Relaxed structures: Fd-3m PrMg2(100) on Fm-3m SnF3(100)

1 cell of PrMg2(100) on 1 of SnF3(100), with [01-1] along [011]; the film is strained by −0.1% and −0.1% in the plane and +0.2% along its normal. The learned potential PET-MAD placed the film on the substrate, for up to three pairs of terminations. DFT then relaxed up to 6 Å on each side of the interface, with the rest of the substrate held and the rest of the film rigid, and the same atoms of each slab alone.

The interface (30 F, 12 Mg, 6 Pr and 10 Sn atoms), relaxed in r2SCAN+rVV10:
58
Lattice="6.1395 0 0 0 6.1395 0 0 0 46.08" pbc="T T F"
F 6.086 0.199 6.6
F 1.417 4.397 8.22
Sn 3.082 2.627 8.282
F 4.707 4.386 8.256
Sn 6.131 5.793 8.429
F 1.4 1.028 8.891
F 4.718 1.019 8.929
F 3.069 3.047 10.425
F 0.011 5.295 10.351
Sn 0 0 12.454
F 1.667 1.667 12.454
F 4.472 1.667 12.454
Sn 3.07 3.07 12.454
F 1.667 4.472 12.454
F 4.472 4.472 12.454
F 3.07 3.07 14.438
F 0 0 14.813
Sn 0 0 16.796
F 1.402 1.402 16.796
F 4.737 1.402 16.796
Sn 3.07 3.07 16.796
F 1.402 4.737 16.796
F 4.737 4.737 16.796
F 0 0 18.779
F 3.07 3.07 19.154
Sn 0 0 21.137
F 1.667 1.667 21.137
F 4.472 1.667 21.137
Sn 3.07 3.07 21.137
F 1.667 4.472 21.137
F 4.472 4.472 21.137
F 5.486 0.752 23.507
Sn 3.32 1.315 23.466
F 1.316 2.572 24.78
F 4.457 2.607 24.855
Mg 6.044 1.254 25.347
F 1.147 5.897 25.443
Pr 2.751 4.29 25.521
F 4.632 5.896 26.048
F 2.991 2.556 26.941
F 2.788 5.163 27.687
Mg 4.662 5.765 28.044
Sn 0.028 2.296 28.683
Mg 2.979 2.32 28.806
Pr 1.441 5.352 29.751
Mg 4.589 0.82 30.841
Mg 4.612 3.864 30.795
Pr 1.498 2.327 31.822
Mg 3.039 5.388 32.999
Mg 6.109 5.388 32.996
Pr 4.575 2.329 34.06
Mg 1.505 0.786 35.163
Mg 1.508 3.851 35.187
Pr 4.571 5.419 36.291
Mg 3.044 2.305 37.383
Mg 6.102 2.309 37.382
Pr 1.514 5.357 38.3
Mg 4.582 0.461 39.309

The strained slab of Fd-3m PrMg2(100) alone (12 Mg and 6 Pr atoms), relaxed in r2SCAN+rVV10:
18
Lattice="6.1395 0 0 0 6.1395 0 0 0 25.92" pbc="T T F"
Mg 1.385 5.721 6.643
Pr 4.454 4.551 7.711
Mg 2.911 1.495 8.556
Mg 5.995 1.495 8.556
Pr 1.384 4.579 9.672
Mg 4.453 3.029 10.777
Mg 4.453 6.095 10.783
Pr 1.384 1.507 11.894
Mg 2.92 4.561 12.965
Mg 5.99 4.561 12.961
Pr 4.455 1.502 14.026
Mg 1.386 6.098 15.129
Mg 1.389 3.024 15.152
Pr 4.452 4.592 16.257
Mg 2.925 1.478 17.348
Mg 5.983 1.481 17.348
Pr 1.395 4.53 18.266
Mg 4.463 5.774 19.274

The interface (30 F, 12 Mg, 6 Pr and 10 Sn atoms), relaxed in r2SCAN+rVV10:
58
Lattice="6.1395 0 0 0 6.1395 0 0 0 46.08" pbc="T T F"
F 6.086 0.199 6.811
F 1.417 4.397 8.431
Sn 3.082 2.627 8.493
F 4.707 4.386 8.467
Sn 6.131 5.793 8.64
F 1.4 1.028 9.102
F 4.718 1.019 9.14
F 3.069 3.047 10.636
F 0.011 5.295 10.562
Sn 0 0 12.666
F 1.667 1.667 12.666
F 4.472 1.667 12.666
Sn 3.07 3.07 12.666
F 1.667 4.472 12.666
F 4.472 4.472 12.666
F 3.07 3.07 14.649
F 0 0 15.024
Sn 0 0 17.007
F 1.402 1.402 17.007
F 4.737 1.402 17.007
Sn 3.07 3.07 17.007
F 1.402 4.737 17.007
F 4.737 4.737 17.007
F 0 0 18.99
F 3.07 3.07 19.365
Sn 0 0 21.348
F 1.667 1.667 21.348
F 4.472 1.667 21.348
Sn 3.07 3.07 21.348
F 1.667 4.472 21.348
F 4.472 4.472 21.348
F 3.103 3.118 23.351
F 5.649 0.459 23.733
F 2.281 5.771 24
Sn 1.074 1.18 24.91
Sn 3.993 4.819 24.857
F 0.529 5.724 26.173
F 5.061 2.302 26.327
F 2.739 3.812 26.344
F 3.239 0.279 26.396
Mg 3.35 2.124 27.286
Mg 0.207 2.288 27.776
Pr 1.813 5.332 28.205
Mg 4.812 0.709 29.811
Mg 4.81 3.775 29.781
Pr 1.767 2.228 30.614
Mg 0.258 5.298 31.878
Mg 3.276 5.301 31.867
Pr 4.844 2.236 33.011
Mg 1.773 0.701 34.097
Mg 1.774 3.772 34.098
Pr 4.844 5.305 35.173
Mg 0.238 2.238 36.271
Mg 3.305 2.237 36.264
Pr 1.771 5.308 37.42
Mg 4.837 0.685 38.476
Mg 4.835 3.789 38.479
Pr 1.769 2.235 39.248

The strained slab of Fd-3m PrMg2(100) alone (12 Mg and 6 Pr atoms), relaxed in r2SCAN+rVV10:
18
Lattice="6.1395 0 0 0 6.1395 0 0 0 25.6" pbc="T T F"
Mg 0.26 2.217 7.017
Mg 3.283 2.217 7.017
Pr 1.773 5.286 8.104
Mg 4.842 0.665 9.09
Mg 4.842 3.77 9.09
Pr 1.772 2.22 10.091
Mg 0.245 5.288 11.251
Mg 3.302 5.288 11.251
Pr 4.844 2.218 12.349
Mg 1.773 0.683 13.435
Mg 1.774 3.754 13.437
Pr 4.845 5.287 14.511
Mg 0.239 2.22 15.609
Mg 3.305 2.219 15.603
Pr 1.771 5.29 16.759
Mg 4.837 0.667 17.814
Mg 4.835 3.771 17.817
Pr 1.77 2.217 18.587

The interface (30 F, 12 Mg, 6 Pr and 10 Sn atoms), relaxed in r2SCAN+rVV10:
58
Lattice="6.1395 0 0 0 6.1395 0 0 0 46.08" pbc="T T F"
F 6.086 0.199 6.662
Sn 3.082 2.627 8.344
F 1.417 4.397 8.282
F 4.707 4.386 8.318
Sn 6.131 5.793 8.491
F 1.4 1.028 8.953
F 4.718 1.019 8.991
F 0.011 5.295 10.413
F 3.069 3.047 10.487
Sn 0 0 12.516
F 1.667 1.667 12.516
F 4.472 1.667 12.516
Sn 3.07 3.07 12.516
F 1.667 4.472 12.516
F 4.472 4.472 12.516
F 3.07 3.07 14.499
F 0 0 14.875
Sn 0 0 16.858
F 1.402 1.402 16.858
F 4.737 1.402 16.858
Sn 3.07 3.07 16.858
F 1.402 4.737 16.858
F 4.737 4.737 16.858
F 0 0 18.841
F 3.07 3.07 19.216
Sn 0 0 21.199
F 1.667 1.667 21.199
F 4.472 1.667 21.199
Sn 3.07 3.07 21.199
F 1.667 4.472 21.199
F 4.472 4.472 21.199
F 3.145 3.055 23.214
F 5.111 0.025 23.378
F 1.259 4.917 24.077
F 0.714 2.068 24.193
Sn 2.088 3.302 25.017
Sn 5.893 0.106 25.216
F 4.931 4.283 25.524
F 4.031 1.357 25.617
Pr 4.622 2.833 27.328
F 0.417 4.025 27.855
Mg 0.12 5.919 28.637
Mg 3.134 5.974 28.773
Pr 1.598 2.921 29.765
Mg 4.679 1.353 30.783
Mg 4.605 4.38 30.846
Pr 1.532 5.888 31.943
Mg 0.038 2.839 32.995
Mg 3.108 2.839 32.998
Pr 4.643 5.91 34.087
Mg 1.576 1.307 35.174
Mg 1.573 4.371 35.176
Pr 4.64 2.84 36.363
Mg 0.057 5.91 37.348
Mg 3.09 5.908 37.345
Pr 1.578 2.838 38.389
Mg 4.643 1.314 39.419
Mg 4.645 4.367 39.416

The strained slab of Fd-3m PrMg2(100) alone (12 Mg and 6 Pr atoms), relaxed in r2SCAN+rVV10:
18
Lattice="6.1395 0 0 0 6.1395 0 0 0 25.6" pbc="T T F"
Pr 4.667 2.814 7.029
Mg 0.102 5.884 7.778
Mg 3.095 5.884 7.779
Pr 1.6 2.814 8.888
Mg 4.669 1.289 9.978
Mg 4.669 4.34 9.978
Pr 1.6 5.884 11.063
Mg 0.067 2.814 12.161
Mg 3.137 2.814 12.165
Pr 4.672 5.885 13.254
Mg 1.604 1.282 14.341
Mg 1.602 4.346 14.343
Pr 4.668 2.815 15.53
Mg 0.086 5.885 16.515
Mg 3.118 5.883 16.511
Pr 1.607 2.813 17.555
Mg 4.672 1.289 18.585
Mg 4.674 4.342 18.582
